Relaxed structures: Fm-3m Pt(110) on I4/mmm La2O2Te(103)

10 cells of Pt(110) on 3 of La2O2Te(103), with [3-3-2] along [3-1-1]; the film is strained by +1.9% and −0.6% in the plane and −0.6% along its normal. The learned potential PET-MAD placed the film on the substrate, for up to three pairs of terminations. DFT then relaxed up to 6 Å on each side of the interface, with the rest of the substrate held and the rest of the film rigid, and the same atoms of each slab alone.

The strained slab of Fm-3m Pt(110) alone (Pt90), relaxed in r2SCAN+rVV10:
90
Lattice="2.0565 8.9872 0 -12.339 0 0 0 0 24" pbc="T T F"
Pt -4.1 0.142 6.655
Pt -0.193 1.042 6.655
Pt -8.624 1.94 6.655
Pt -4.717 2.839 6.655
Pt -0.81 3.738 6.656
Pt -9.241 4.637 6.655
Pt -5.334 5.535 6.655
Pt -1.426 6.434 6.656
Pt -9.858 7.333 6.655
Pt -5.951 8.231 6.655
Pt -10.271 0.142 7.773
Pt -6.363 1.04 7.773
Pt -2.456 1.939 7.773
Pt -10.887 2.838 7.773
Pt -6.98 3.736 7.774
Pt -3.073 4.635 7.773
Pt 0.835 5.534 7.774
Pt -7.597 6.433 7.774
Pt -3.69 7.331 7.773
Pt 0.218 8.23 7.774
Pt -4.104 0.137 9.3
Pt -0.197 1.036 9.3
Pt -8.628 1.934 9.3
Pt -4.721 2.833 9.3
Pt -0.814 3.732 9.3
Pt -9.245 4.631 9.3
Pt -5.338 5.53 9.3
Pt -1.431 6.428 9.3
Pt -9.862 7.327 9.3
Pt -5.955 8.226 9.3
Pt -10.275 0.136 10.616
Pt -6.368 1.035 10.616
Pt -2.46 1.934 10.616
Pt -10.892 2.832 10.616
Pt -6.985 3.731 10.617
Pt -3.077 4.63 10.616
Pt 0.83 5.529 10.616
Pt -7.602 6.427 10.617
Pt -3.694 7.326 10.616
Pt 0.213 8.225 10.617
Pt -4.106 0.137 12.007
Pt -0.199 1.035 12.007
Pt -8.631 1.934 12.007
Pt -4.723 2.833 12.007
Pt -0.816 3.732 12.007
Pt -9.248 4.63 12.007
Pt -5.34 5.529 12.007
Pt -1.433 6.428 12.007
Pt -9.865 7.326 12.007
Pt -5.957 8.225 12.007
Pt -10.275 0.136 13.361
Pt -6.368 1.035 13.361
Pt -2.461 1.934 13.361
Pt -10.892 2.832 13.361
Pt -6.985 3.731 13.361
Pt -3.078 4.63 13.361
Pt 0.83 5.529 13.361
Pt -7.602 6.427 13.361
Pt -3.695 7.326 13.361
Pt 0.213 8.225 13.361
Pt -4.104 0.137 14.725
Pt -0.197 1.036 14.725
Pt -8.628 1.934 14.725
Pt -4.721 2.833 14.725
Pt -0.814 3.732 14.725
Pt -9.245 4.63 14.725
Pt -5.338 5.529 14.725
Pt -1.431 6.428 14.725
Pt -9.862 7.327 14.725
Pt -5.955 8.225 14.725
Pt -10.269 0.136 16.234
Pt -6.362 1.034 16.234
Pt -2.454 1.933 16.234
Pt -10.886 2.832 16.234
Pt -6.979 3.73 16.234
Pt -3.071 4.629 16.234
Pt 0.836 5.528 16.234
Pt -7.596 6.427 16.234
Pt -3.688 7.325 16.234
Pt 0.219 8.224 16.234
Pt -4.097 0.135 17.378
Pt -0.19 1.034 17.378
Pt -8.622 1.932 17.378
Pt -4.714 2.831 17.378
Pt -0.807 3.73 17.378
Pt -9.239 4.628 17.378
Pt -5.331 5.527 17.378
Pt -1.424 6.426 17.378
Pt -9.855 7.324 17.378
Pt -5.948 8.223 17.378
